Relaxed structures from a DFT study of Al on Hf's site next to N on O's site in HfO2 (P21/c)

They can include metastable forms and reference structures, such as a clean host or a free molecule. Learned potentials proposed many of the starting structures, and made any amorphous part.

A periodic cell (AlHf47NO95, charge +3, net moment 1 μB), relaxed in HSE06:
144
Lattice="-4.2463 10.3485 -5.2284 4.2463 10.3485 5.2284 11.134 -5.1742 -5.2284" pbc="T T T"
Hf 7.741 7.544 -8.944
O 6.19 6.399 -7.889
O 6.562 3.93 -7.702
O 6.705 9.06 -7.715
O 8.511 1.817 -6.951
O 3.381 6.919 -7.036
O 8.653 6.773 -6.884
Hf -0.007 7.988 -6.751
Hf 5.085 8.008 -6.751
Al 6.448 5.217 -6.444
Hf 7.344 0.213 -6.294
Hf 2.22 5.392 -6.343
Hf 7.352 10.547 -6.311
Hf 2.209 10.583 -6.342
O 4.03 4.384 -6.104
O 9.082 -0.839 -6.044
N 8.187 5.91 -6.046
O 9.068 9.435 -6.001
O 3.924 9.507 -6.044
O -1.24 9.415 -5.941
O 5.764 11.689 -5.364
O 10.884 -3.853 -5.312
O 5.765 1.342 -5.338
O 10.955 1.285 -5.347
O 0.656 6.509 -5.348
O 5.741 6.49 -5.314
O 10.921 6.517 -5.329
O 0.637 11.672 -5.345
O 10.898 11.687 -5.323
O 11.08 3.853 -5.232
O 6.234 3.899 -5.143
O 1.125 9.034 -5.128
O 6.223 9.027 -5.122
O 8.34 6.262 -4.756
O 2.962 11.251 -4.457
O 8.09 0.891 -4.422
O 2.946 6.028 -4.435
O 8.075 11.212 -4.443
O -2.166 11.263 -4.409
Hf 4.652 10.156 -4.153
Hf 9.768 15.279 -4.157
Hf 9.791 -0.215 -4.145
Hf 4.635 4.957 -4.094
Hf 9.792 10.139 -4.133
Hf -0.451 10.153 -4.128
Hf 9.933 5.004 -4.003
Hf 12.043 2.32 -3.697
Hf 6.895 2.404 -3.731
Hf 1.812 7.565 -3.742
Hf 6.831 7.614 -3.682
Hf 12.072 7.573 -3.679
Hf 1.795 12.729 -3.713
Hf 6.867 12.715 -3.728
Hf 12.019 12.767 -3.656
O 8.603 3.589 -3.511
O 8.59 13.756 -3.456
O 8.628 -1.714 -3.42
O 3.473 3.451 -3.416
O 3.509 8.634 -3.42
O 8.58 8.658 -3.396
O 3.485 13.84 -3.397
O -1.656 13.767 -3.318
O -1.708 8.785 -3.218
O 5.336 1.266 -2.741
O 10.452 1.256 -2.742
O 0.206 6.437 -2.743
O 5.317 6.434 -2.714
O 10.495 6.439 -2.697
O 0.21 11.624 -2.715
O 5.299 11.586 -2.727
O 10.481 11.605 -2.713
O 5.331 16.78 -2.732
O 5.8 -1.248 -2.509
O 0.69 3.925 -2.504
O 5.795 3.913 -2.508
O 10.959 3.924 -2.516
O 0.714 9.079 -2.527
O 5.816 9.053 -2.504
O 10.914 9.087 -2.494
O 0.717 14.299 -2.487
O 5.815 14.26 -2.512
O 7.726 6.743 -1.996
O 7.653 1.744 -1.864
O 2.528 1.666 -1.829
O 12.772 1.681 -1.844
O 2.509 6.861 -1.828
O 12.783 6.906 -1.795
O 7.6 12.027 -1.833
O 2.518 12.06 -1.813
O 2.544 17.221 -1.84
Hf -0.777 7.809 -1.63
Hf 9.29 13.062 -1.55
Hf -0.877 2.798 -1.521
Hf 4.236 2.768 -1.532
Hf 9.357 2.8 -1.538
Hf 4.209 7.953 -1.506
Hf 9.343 7.985 -1.53
Hf -0.743 13.23 -1.477
Hf 4.241 13.158 -1.528
Hf 1.33 0.204 -1.062
Hf 1.387 5.338 -1.078
Hf 6.462 5.376 -1.093
Hf 6.425 10.544 -1.071
Hf 1.35 10.578 -1.11
Hf 1.361 15.795 -1.059
Hf 11.607 5.405 -1.049
O 3.052 4.241 -0.755
O 8.169 4.272 -0.8
O 13.302 4.291 -0.804
O 3.006 9.439 -0.783
O 8.128 9.413 -0.773
O 3.044 14.648 -0.773
O 4.879 6.483 -0.107
O 10.017 6.524 -0.115
O 4.861 11.667 -0.104
O 0.249 3.803 0.127
O 5.376 3.837 0.12
O 10.484 3.85 0.092
O 5.335 9.008 0.114
O 10.491 9.044 0.11
O 0.278 14.221 0.133
O 5.383 14.183 0.096
O 0.233 19.365 0.145
O 7.239 6.113 0.733
O 2.097 6.017 0.812
O 12.321 6.046 0.816
O 2.037 11.184 0.816
O 7.204 11.239 0.768
O 2.116 16.484 0.832
Hf 3.803 4.933 1.112
Hf 8.92 4.971 1.074
Hf 3.777 10.126 1.105
Hf 8.906 10.134 1.091
Hf 3.814 15.299 1.059
Hf 6.02 7.548 1.528
Hf 11.133 7.564 1.528
Hf 6.007 12.699 1.528
O 2.574 8.627 1.807
O 2.63 13.819 1.818
O 7.704 8.684 1.858
O 4.452 6.434 2.511
O 4.434 11.604 2.518
O 4.899 9.09 2.742
Hf 3.354 7.963 3.703

A periodic cell (AlHf47NO95, charge +2), relaxed in HSE06:
144
Lattice="-4.2463 10.3485 -5.2284 4.2463 10.3485 5.2284 11.134 -5.1742 -5.2284" pbc="T T T"
Hf 7.763 7.516 -8.893
O 6.23 6.392 -7.876
O 6.581 3.935 -7.694
O 6.698 9.064 -7.704
O 3.394 6.891 -7.045
O 8.509 1.821 -6.946
O 8.722 6.716 -6.866
Hf -0.01 7.986 -6.75
Hf 5.097 7.987 -6.745
Al 6.636 5.234 -6.417
Hf 7.345 0.215 -6.295
Hf 2.21 5.39 -6.333
Hf 2.217 10.581 -6.341
Hf 7.351 10.558 -6.314
O 3.946 4.313 -6.051
O 9.083 -0.845 -6.039
O 3.923 9.489 -6.041
O 9.064 9.454 -6
N 8.408 5.699 -5.947
O -1.236 9.418 -5.949
O 5.763 11.692 -5.368
O 10.889 -3.858 -5.302
O 5.766 1.34 -5.34
O 10.944 1.286 -5.345
O 0.648 6.508 -5.342
O 5.763 6.468 -5.336
O 10.96 6.536 -5.325
O 0.641 11.671 -5.348
O 10.896 11.693 -5.327
O 11.117 3.849 -5.239
O 6.224 3.89 -5.154
O 1.126 9.031 -5.128
O 6.219 9.024 -5.115
O 8.278 6.284 -4.643
O 2.966 11.252 -4.46
O 8.086 0.873 -4.416
O 2.955 6.047 -4.441
O 8.079 11.23 -4.449
O -2.155 11.257 -4.417
Hf 4.656 10.155 -4.151
Hf 9.799 -0.228 -4.137
Hf 4.639 4.953 -4.115
Hf 9.851 5.049 -4.106
Hf 9.792 10.143 -4.13
Hf -0.444 10.153 -4.126
Hf 9.77 15.29 -4.147
Hf 6.9 2.397 -3.733
Hf 12.022 2.352 -3.705
Hf 1.807 7.563 -3.735
Hf 6.843 7.597 -3.703
Hf 12.066 7.566 -3.682
Hf 1.793 12.73 -3.711
Hf 6.871 12.717 -3.727
Hf 12.017 12.765 -3.657
O 8.597 3.565 -3.523
O 8.634 -1.73 -3.416
O 3.465 3.466 -3.395
O 3.5 8.641 -3.416
O 8.574 8.682 -3.384
O 3.485 13.843 -3.397
O 8.588 13.778 -3.437
O -1.66 13.771 -3.316
O -1.697 8.766 -3.242
O 5.335 1.265 -2.739
O 10.451 1.256 -2.747
O 0.199 6.442 -2.734
O 5.316 6.437 -2.728
O 10.478 6.441 -2.724
O 0.237 11.615 -2.724
O 5.305 11.597 -2.732
O 10.484 11.609 -2.715
O 5.328 16.782 -2.736
O 5.802 -1.252 -2.507
O 0.686 3.925 -2.491
O 5.796 3.915 -2.513
O 10.939 3.932 -2.542
O 0.716 9.08 -2.53
O 5.804 9.069 -2.499
O 10.92 9.091 -2.49
O 0.709 14.291 -2.489
O 5.81 14.263 -2.512
O 7.702 6.778 -1.958
O 7.655 1.741 -1.864
O 2.531 1.667 -1.827
O 12.761 1.699 -1.844
O 2.512 6.856 -1.828
O 12.781 6.897 -1.799
O 7.618 12.015 -1.844
O 2.535 12.054 -1.819
O 2.538 17.216 -1.834
Hf 9.362 2.813 -1.559
Hf -0.783 7.831 -1.62
Hf -0.877 2.794 -1.508
Hf 4.237 2.775 -1.529
Hf 4.217 7.957 -1.511
Hf 9.345 7.986 -1.536
Hf 9.297 13.091 -1.54
Hf -0.787 13.201 -1.473
Hf 4.241 13.159 -1.526
Hf 1.331 0.206 -1.059
Hf 1.38 5.341 -1.064
Hf 6.459 5.382 -1.098
Hf 11.594 5.395 -1.079
Hf 6.435 10.547 -1.077
Hf 1.356 10.577 -1.108
Hf 1.346 15.78 -1.062
O 8.167 4.278 -0.807
O 13.298 4.291 -0.8
O 3.015 9.437 -0.782
O 8.135 9.418 -0.765
O 3.038 14.644 -0.769
O 3.046 4.24 -0.744
O 4.878 6.483 -0.109
O 10.018 6.518 -0.124
O 4.872 11.667 -0.107
O 0.25 3.792 0.148
O 5.373 3.839 0.118
O 10.484 3.85 0.085
O 5.343 9.006 0.119
O 10.493 9.037 0.112
O 0.266 14.223 0.139
O 5.369 14.185 0.108
O 0.23 19.367 0.149
O 7.233 6.103 0.742
O 2.092 6.028 0.818
O 12.322 6.047 0.804
O 2.067 11.2 0.809
O 7.211 11.245 0.772
O 2.104 16.472 0.835
Hf 3.796 4.933 1.117
Hf 8.92 4.969 1.07
Hf 3.784 10.126 1.103
Hf 8.91 10.132 1.092
Hf 3.801 15.298 1.072
Hf 6.019 7.544 1.531
Hf 11.138 7.553 1.524
Hf 6.011 12.703 1.533
O 2.576 8.634 1.807
O 2.628 13.819 1.828
O 7.705 8.68 1.858
O 4.449 6.433 2.51
O 4.44 11.605 2.521
O 4.901 9.089 2.745
Hf 3.346 7.967 3.703

A periodic cell (AlHf47NO95, charge -2), relaxed in HSE06:
144
Lattice="-4.2463 10.3485 -5.2284 4.2463 10.3485 5.2284 11.134 -5.1742 -5.2284" pbc="T T T"
Hf 7.735 2.492 -8.861
Hf 7.742 7.488 -8.916
O 6.029 6.649 -8.162
N 6.738 4.078 -7.677
O 6.685 9.126 -7.724
O 8.555 1.689 -7.044
O 8.426 6.759 -7.043
O 3.379 6.893 -7.041
Hf 5.211 2.907 -6.766
Hf 5.154 7.922 -6.763
Hf -0.019 7.972 -6.76
Hf 7.341 0.232 -6.315
Hf 2.218 5.395 -6.308
Hf 2.233 10.552 -6.307
Hf 7.332 10.562 -6.316
Al 7.521 5.243 -6.24
O 9.045 -0.896 -6.014
O 3.909 4.29 -6.008
O 9.067 4.269 -6.002
O 9.033 9.446 -6.013
O -1.19 9.464 -6.032
O 3.929 9.456 -6.004
O 10.929 -3.862 -5.401
O 5.808 6.452 -5.407
O 5.783 1.335 -5.34
O 10.909 1.331 -5.34
O 0.636 6.505 -5.342
O 10.895 6.491 -5.343
O 0.651 11.68 -5.343
O 5.773 11.669 -5.342
O 10.863 11.685 -5.338
O 6.272 3.838 -5.062
O 1.12 9.011 -5.107
O 6.252 8.999 -5.116
O 8.081 5.998 -4.504
O -2.15 11.229 -4.465
O 8.105 0.908 -4.446
O 2.97 6.069 -4.44
O 2.959 11.228 -4.417
O 8.088 11.222 -4.431
Hf 4.72 4.974 -4.181
Hf 9.793 -0.226 -4.128
Hf 9.79 4.947 -4.143
Hf -0.453 10.13 -4.146
Hf 4.681 10.122 -4.145
Hf 9.81 10.143 -4.133
Hf 9.845 15.331 -4.081
Hf 6.928 7.491 -3.776
Hf 6.9 2.373 -3.704
Hf 12.027 2.37 -3.694
Hf 1.777 7.538 -3.695
Hf 12.021 7.543 -3.702
Hf 1.762 12.72 -3.687
Hf 6.929 12.722 -3.678
O 8.546 -1.629 -3.383
O 3.493 3.489 -3.404
O 8.616 3.467 -3.381
O -1.6 8.628 -3.412
O 3.482 8.644 -3.398
O 8.627 8.617 -3.432
O -1.677 13.795 -3.376
O 3.469 13.83 -3.399
O 8.601 13.842 -3.409
O 5.342 6.443 -2.756
O 5.331 1.261 -2.732
O 10.45 1.27 -2.729
O 0.216 6.423 -2.726
O 10.458 6.431 -2.735
O 0.192 11.591 -2.726
O 5.321 11.617 -2.734
O 10.459 11.615 -2.718
O 5.317 16.783 -2.732
O 5.781 -1.248 -2.493
O 0.676 3.915 -2.492
O 5.805 3.924 -2.476
O 10.937 3.912 -2.486
O 0.695 9.088 -2.487
O 5.81 9.1 -2.51
O 10.928 9.096 -2.493
O 0.636 14.242 -2.476
O 5.793 14.274 -2.493
O 7.659 6.851 -1.859
O 2.535 1.703 -1.843
O 7.651 1.699 -1.807
O 12.773 1.699 -1.818
O 2.534 6.866 -1.813
O 12.777 6.875 -1.823
O 2.517 12.053 -1.815
O 7.664 12.058 -1.832
O 2.513 17.22 -1.827
Hf -0.889 2.802 -1.525
Hf 4.237 2.806 -1.532
Hf 9.362 2.8 -1.517
Hf -0.896 7.983 -1.517
Hf 4.252 7.98 -1.537
Hf 9.355 7.97 -1.538
Hf -0.995 13.087 -1.522
Hf 4.229 13.158 -1.525
Hf 1.342 0.214 -1.111
Hf 1.333 5.382 -1.078
Hf 6.462 5.392 -1.091
Hf 11.601 5.386 -1.068
Hf 1.332 10.56 -1.085
Hf 6.481 10.587 -1.114
Hf 1.305 15.742 -1.061
O 3.034 4.269 -0.767
O 8.16 4.282 -0.78
O 13.293 4.282 -0.785
O 3.05 9.465 -0.798
O 8.17 9.458 -0.804
O 3.025 14.64 -0.791
O 4.888 6.496 -0.122
O 9.992 6.503 -0.126
O 4.896 11.682 -0.13
O 0.222 3.833 0.12
O 5.357 3.845 0.135
O 10.479 3.839 0.123
O 0.251 9.017 0.127
O 5.366 9.011 0.106
O 10.483 9.019 0.114
O 0.217 14.183 0.127
O 5.345 14.201 0.118
O 0.251 19.371 0.07
O 2.08 6.044 0.808
O 7.212 6.065 0.782
O 12.296 6.055 0.798
O 2.086 11.233 0.791
O 7.21 11.235 0.783
O 2.056 16.416 0.798
Hf 3.778 4.929 1.117
Hf 8.923 4.96 1.088
Hf 3.802 10.132 1.076
Hf 8.923 10.141 1.079
Hf 3.754 15.33 1.086
Hf 6.014 7.54 1.524
Hf 11.153 7.553 1.531
Hf 6.033 12.737 1.515
O 2.607 8.645 1.818
O 7.724 8.646 1.812
O 2.599 13.817 1.824
O 4.445 6.421 2.499
O 4.462 11.608 2.47
O 4.924 9.089 2.71
Hf 3.346 7.989 3.712

A periodic cell (AlHf47NO95, charge +3, net moment 1 μB), relaxed in DD-r2SCAN (22% exact exchange):
144
Lattice="-4.2408 10.328 -5.2028 4.2408 10.328 5.2028 11.0645 -5.164 -5.2028" pbc="T T T"
Hf 7.676 7.531 -8.898
O 6.125 6.388 -7.847
O 6.513 3.926 -7.67
O 6.655 9.048 -7.68
O 3.326 6.937 -6.98
O 8.433 1.84 -6.896
O 8.568 6.784 -6.843
Hf -0.023 7.971 -6.719
Hf 5.042 7.995 -6.716
Al 6.374 5.205 -6.416
Hf 7.291 0.213 -6.264
Hf 2.194 5.382 -6.314
Hf 7.296 10.527 -6.28
Hf 2.18 10.563 -6.311
O 4.03 4.418 -6.108
O 9.037 -0.812 -6.033
N 8.116 5.898 -6.022
O 9.017 9.437 -5.987
O 3.905 9.515 -6.033
O -1.238 9.417 -5.929
O 10.809 -3.841 -5.281
O 5.715 1.343 -5.308
O 10.878 1.29 -5.315
O 0.633 6.501 -5.318
O 5.695 6.484 -5.283
O 10.839 6.509 -5.301
O 0.614 11.655 -5.315
O 5.714 11.671 -5.331
O 10.822 11.669 -5.291
O 11.022 3.852 -5.207
O 6.193 3.892 -5.118
O 1.112 9.017 -5.107
O 6.185 9.01 -5.1
O 8.269 6.234 -4.727
O 8.025 0.873 -4.382
O 2.904 5.995 -4.396
O -2.178 11.229 -4.376
O 2.921 11.211 -4.415
O 8.007 11.171 -4.399
Hf 9.735 -0.208 -4.123
Hf 4.605 4.954 -4.069
Hf -0.457 10.14 -4.11
Hf 4.621 10.142 -4.131
Hf 9.734 10.125 -4.112
Hf 9.709 15.255 -4.137
Hf 9.873 5.002 -3.984
Hf 11.971 2.325 -3.68
Hf 6.85 2.406 -3.713
Hf 1.791 7.554 -3.724
Hf 6.79 7.6 -3.669
Hf 12.001 7.565 -3.661
Hf 1.774 12.71 -3.694
Hf 6.822 12.697 -3.71
Hf 11.944 12.75 -3.636
O 8.56 3.572 -3.505
O 8.556 13.707 -3.461
O 8.593 -1.729 -3.423
O 3.464 3.425 -3.425
O 3.497 8.598 -3.424
O 8.544 8.624 -3.397
O 3.472 13.797 -3.395
O -1.649 13.731 -3.316
O -1.702 8.758 -3.216
O 5.297 1.265 -2.724
O 10.386 1.255 -2.724
O 0.191 6.425 -2.724
O 5.279 6.423 -2.696
O 10.431 6.429 -2.679
O 0.194 11.601 -2.698
O 5.259 11.564 -2.708
O 10.415 11.583 -2.693
O 5.293 16.748 -2.713
O 5.771 -1.239 -2.502
O 0.687 3.922 -2.498
O 5.765 3.911 -2.497
O 10.905 3.921 -2.507
O 5.786 9.041 -2.495
O 0.707 9.065 -2.518
O 10.862 9.075 -2.486
O 5.787 14.238 -2.504
O 0.711 14.274 -2.479
O 7.675 6.743 -1.974
O 2.497 1.687 -1.806
O 12.69 1.703 -1.816
O 7.597 1.762 -1.838
O 2.478 6.87 -1.802
O 12.7 6.919 -1.766
O 7.539 12.037 -1.798
O 2.484 12.061 -1.783
O 2.513 17.208 -1.814
Hf -0.783 7.798 -1.617
Hf -0.875 2.793 -1.512
Hf 4.212 2.763 -1.524
Hf 9.309 2.795 -1.529
Hf 4.186 7.939 -1.499
Hf 9.297 7.97 -1.523
Hf 9.244 13.034 -1.542
Hf 4.217 13.132 -1.519
Hf -0.745 13.202 -1.472
Hf 1.319 0.205 -1.059
Hf 1.372 5.329 -1.073
Hf 6.426 5.365 -1.086
Hf 6.387 10.523 -1.066
Hf 1.336 10.556 -1.105
Hf 1.349 15.763 -1.053
Hf 11.545 5.394 -1.045
O 3.05 4.258 -0.772
O 8.139 4.283 -0.808
O 13.25 4.308 -0.82
O 3.006 9.446 -0.799
O 8.1 9.418 -0.788
O 3.041 14.641 -0.784
O 4.849 6.476 -0.101
O 9.962 6.517 -0.11
O 4.828 11.65 -0.098
O 0.255 3.798 0.121
O 5.355 3.831 0.116
O 10.44 3.844 0.087
O 5.315 8.993 0.11
O 10.447 9.027 0.104
O 0.283 14.192 0.128
O 5.367 14.157 0.089
O 0.239 19.327 0.138
O 7.194 6.087 0.746
O 2.073 5.991 0.824
O 12.245 6.014 0.833
O 2.009 11.141 0.833
O 7.155 11.197 0.783
O 2.096 16.438 0.846
Hf 3.788 4.931 1.106
Hf 8.883 4.967 1.07
Hf 3.762 10.114 1.1
Hf 8.868 10.121 1.085
Hf 3.801 15.275 1.055
Hf 5.992 7.54 1.522
Hf 11.082 7.556 1.519
Hf 5.98 12.681 1.519
O 2.583 8.592 1.779
O 7.687 8.65 1.831
O 2.639 13.772 1.79
O 4.431 6.421 2.505
O 4.413 11.582 2.511
O 4.89 9.077 2.723
Hf 3.35 7.947 3.686

A periodic cell (AlHf47NO95, charge +2), relaxed in DD-r2SCAN (22% exact exchange):
144
Lattice="-4.2408 10.328 -5.2028 4.2408 10.328 5.2028 11.0645 -5.164 -5.2028" pbc="T T T"
Hf 7.7 7.505 -8.85
O 6.17 6.38 -7.836
O 6.532 3.932 -7.663
O 6.65 9.051 -7.671
O 3.342 6.903 -6.993
O 8.432 1.844 -6.891
O 8.644 6.723 -6.827
Hf -0.026 7.97 -6.719
Hf 5.055 7.971 -6.712
Al 6.581 5.223 -6.39
Hf 7.293 0.215 -6.265
Hf 2.18 5.379 -6.304
Hf 7.296 10.537 -6.284
Hf 2.188 10.56 -6.312
O 9.039 -0.818 -6.029
O 3.928 4.332 -6.045
O 3.904 9.494 -6.031
O 9.015 9.453 -5.987
N 8.349 5.68 -5.926
O -1.234 9.418 -5.937
O 10.815 -3.845 -5.272
O 5.718 1.342 -5.311
O 10.868 1.292 -5.314
O 0.624 6.501 -5.312
O 5.719 6.458 -5.31
O 10.884 6.529 -5.296
O 0.619 11.654 -5.319
O 5.714 11.673 -5.337
O 10.822 11.675 -5.297
O 6.185 3.884 -5.134
O 1.113 9.014 -5.108
O 6.182 9.005 -5.096
O 8.212 6.249 -4.613
O 8.021 0.854 -4.378
O 2.914 6.017 -4.403
O -2.165 11.225 -4.387
O 2.927 11.213 -4.421
O 8.013 11.19 -4.41
Hf 9.743 -0.221 -4.117
Hf 4.608 4.949 -4.095
Hf 9.797 5.042 -4.084
Hf -0.45 10.139 -4.108
Hf 4.625 10.14 -4.131
Hf 9.735 10.129 -4.111
Hf 9.712 15.266 -4.128
Hf 6.855 2.399 -3.718
Hf 11.952 2.355 -3.689
Hf 1.786 7.553 -3.717
Hf 6.802 7.584 -3.691
Hf 11.996 7.559 -3.665
Hf 1.773 12.711 -3.694
Hf 6.827 12.698 -3.71
Hf 11.944 12.748 -3.639
O 8.558 3.546 -3.52
O 8.599 -1.745 -3.42
O 3.455 3.442 -3.4
O 3.488 8.607 -3.419
O 8.538 8.649 -3.386
O 8.553 13.732 -3.441
O 3.471 13.801 -3.396
O -1.65 13.735 -3.314
O -1.69 8.74 -3.24
O 5.296 1.263 -2.723
O 10.387 1.255 -2.729
O 0.183 6.431 -2.714
O 5.279 6.425 -2.712
O 10.415 6.43 -2.706
O 0.222 11.594 -2.707
O 5.265 11.575 -2.715
O 10.419 11.587 -2.697
O 5.289 16.75 -2.718
O 5.775 -1.244 -2.501
O 0.683 3.923 -2.485
O 5.768 3.912 -2.506
O 10.887 3.929 -2.533
O 0.709 9.068 -2.52
O 5.775 9.056 -2.493
O 10.868 9.078 -2.484
O 5.781 14.24 -2.505
O 0.705 14.267 -2.482
O 7.651 6.78 -1.937
O 2.502 1.685 -1.806
O 12.681 1.718 -1.818
O 7.601 1.757 -1.841
O 2.482 6.866 -1.802
O 12.699 6.909 -1.771
O 7.561 12.017 -1.817
O 2.502 12.054 -1.791
O 2.509 17.203 -1.81
Hf 9.314 2.807 -1.55
Hf -0.789 7.822 -1.606
Hf -0.874 2.79 -1.501
Hf 4.215 2.77 -1.523
Hf 4.195 7.942 -1.505
Hf 9.299 7.97 -1.529
Hf 4.217 13.133 -1.518
Hf 9.25 13.065 -1.533
Hf -0.784 13.175 -1.469
Hf 1.321 0.207 -1.057
Hf 1.366 5.333 -1.06
Hf 6.423 5.371 -1.092
Hf 11.534 5.385 -1.075
Hf 6.399 10.526 -1.074
Hf 1.344 10.556 -1.102
Hf 1.337 15.749 -1.057
O 3.043 4.256 -0.761
O 8.138 4.288 -0.817
O 13.247 4.307 -0.816
O 3.015 9.443 -0.798
O 8.106 9.421 -0.78
O 3.035 14.637 -0.78
O 4.849 6.476 -0.105
O 9.964 6.51 -0.119
O 4.841 11.65 -0.102
O -0.002 9.011 -0.011
O 0.257 3.788 0.14
O 5.353 3.832 0.112
O 10.441 3.844 0.08
O 5.325 8.99 0.113
O 10.45 9.021 0.105
O 0.273 14.197 0.133
O 5.352 14.159 0.102
O 0.237 19.33 0.141
O 2.07 6.002 0.829
O 12.249 6.016 0.818
O 7.189 6.078 0.753
O 2.042 11.158 0.825
O 7.164 11.206 0.784
O 2.085 16.427 0.849
Hf 3.783 4.931 1.11
Hf 8.883 4.965 1.065
Hf 3.772 10.113 1.098
Hf 8.873 10.119 1.085
Hf 3.789 15.275 1.067
Hf 5.993 7.536 1.523
Hf 11.088 7.545 1.515
Hf 5.985 12.685 1.523
O 2.586 8.599 1.779
O 7.687 8.648 1.831
O 2.637 13.773 1.8
O 4.429 6.421 2.502
O 4.42 11.583 2.513
O 4.893 9.076 2.726
Hf 3.343 7.952 3.685

A periodic cell (AlHf47NO95, charge -2), relaxed in DD-r2SCAN (22% exact exchange):
144
Lattice="-4.2408 10.328 -5.2028 4.2408 10.328 5.2028 11.0645 -5.164 -5.2028" pbc="T T T"
Hf 7.679 7.476 -8.871
Hf 7.674 2.49 -8.823
O 5.971 6.636 -8.119
O 6.639 9.11 -7.692
N 6.688 4.074 -7.647
O 8.484 1.704 -6.996
O 8.354 6.756 -6.991
O 3.332 6.899 -6.991
Hf 5.169 2.9 -6.736
Hf 5.112 7.908 -6.729
Hf -0.034 7.955 -6.727
Hf 7.289 0.231 -6.286
Hf 2.19 5.383 -6.278
Hf 2.204 10.53 -6.277
Hf 7.279 10.54 -6.286
Al 7.459 5.225 -6.196
O 9 -0.873 -6.002
O 3.886 4.298 -5.994
O 9.016 4.276 -5.983
O 8.986 9.446 -6
O -1.185 9.466 -6.02
O 3.907 9.459 -5.991
O 10.857 -3.852 -5.372
O 5.766 6.442 -5.379
O 5.736 1.341 -5.311
O 10.837 1.332 -5.309
O 0.614 6.496 -5.311
O 10.824 6.481 -5.311
O 0.629 11.662 -5.313
O 5.726 11.65 -5.311
O 10.791 11.666 -5.309
O 1.109 8.994 -5.087
O 6.214 8.981 -5.097
O 6.247 3.84 -5.049
O 8.021 5.973 -4.46
O 8.043 0.892 -4.411
O 2.935 6.042 -4.404
O -2.16 11.193 -4.431
O 2.921 11.19 -4.38
O 8.024 11.182 -4.393
Hf 4.69 4.969 -4.162
Hf 9.738 -0.22 -4.11
Hf 9.736 4.942 -4.122
Hf -0.459 10.115 -4.126
Hf 4.65 10.107 -4.124
Hf 9.754 10.128 -4.113
Hf 9.79 15.305 -4.064
Hf 6.884 7.484 -3.757
Hf 6.859 2.376 -3.687
Hf 11.959 2.37 -3.678
Hf 1.758 7.528 -3.678
Hf 11.953 7.534 -3.685
Hf 1.743 12.701 -3.669
Hf 6.885 12.701 -3.663
O 8.506 -1.637 -3.381
O 8.581 3.444 -3.379
O 3.483 3.467 -3.405
O -1.587 8.596 -3.413
O 3.471 8.611 -3.398
O 8.592 8.584 -3.432
O -1.664 13.752 -3.373
O 3.458 13.786 -3.399
O 8.564 13.797 -3.413
O 5.295 1.259 -2.715
O 10.388 1.267 -2.711
O 0.203 6.41 -2.709
O 5.304 6.43 -2.739
O 10.397 6.417 -2.715
O 0.179 11.569 -2.707
O 5.283 11.592 -2.716
O 10.398 11.591 -2.702
O 5.28 16.749 -2.713
O 5.754 -1.241 -2.487
O 0.675 3.911 -2.486
O 5.779 3.92 -2.472
O 10.886 3.908 -2.479
O 0.693 9.075 -2.481
O 5.786 9.084 -2.505
O 10.877 9.081 -2.486
O 0.635 14.217 -2.47
O 5.767 14.249 -2.487
O 2.508 1.719 -1.821
O 7.598 1.716 -1.783
O 12.696 1.716 -1.794
O 2.507 6.872 -1.789
O 7.605 6.86 -1.832
O 12.7 6.882 -1.799
O 2.489 12.05 -1.79
O 7.611 12.054 -1.809
O 2.485 17.206 -1.803
Hf -0.884 2.794 -1.519
Hf 4.217 2.799 -1.525
Hf 9.317 2.793 -1.509
Hf -0.893 7.967 -1.509
Hf 4.231 7.962 -1.53
Hf 9.31 7.954 -1.53
Hf -0.994 13.057 -1.514
Hf 4.209 13.131 -1.518
Hf 1.334 0.213 -1.108
Hf 1.324 5.37 -1.074
Hf 6.428 5.381 -1.086
Hf 11.542 5.374 -1.064
Hf 1.324 10.538 -1.081
Hf 6.448 10.565 -1.109
Hf 1.297 15.708 -1.058
O 3.032 4.28 -0.779
O 8.134 4.294 -0.794
O 13.242 4.295 -0.801
O 3.05 9.467 -0.812
O 8.146 9.461 -0.817
O 3.024 14.632 -0.804
O 4.859 6.486 -0.117
O 9.94 6.496 -0.119
O 4.869 11.663 -0.125
O 0.23 3.824 0.115
O 5.34 3.837 0.127
O 10.437 3.832 0.116
O 0.26 8.999 0.121
O 5.35 8.994 0.098
O 10.442 9.003 0.108
O 0.224 14.154 0.12
O 5.329 14.173 0.111
O 0.26 19.332 0.062
O 2.061 6.015 0.82
O 7.168 6.036 0.795
O 12.228 6.027 0.809
O 2.068 11.194 0.803
O 7.167 11.197 0.794
O 2.038 16.367 0.809
Hf 3.766 4.924 1.111
Hf 8.887 4.955 1.083
Hf 3.792 10.117 1.069
Hf 8.888 10.127 1.073
Hf 3.743 15.304 1.082
Hf 5.991 7.53 1.515
Hf 11.103 7.543 1.523
Hf 6.01 12.717 1.506
O 2.617 8.61 1.79
O 7.707 8.612 1.786
O 2.608 13.773 1.796
O 4.427 6.408 2.49
O 4.444 11.586 2.461
O 4.918 9.075 2.689
Hf 3.346 7.972 3.692
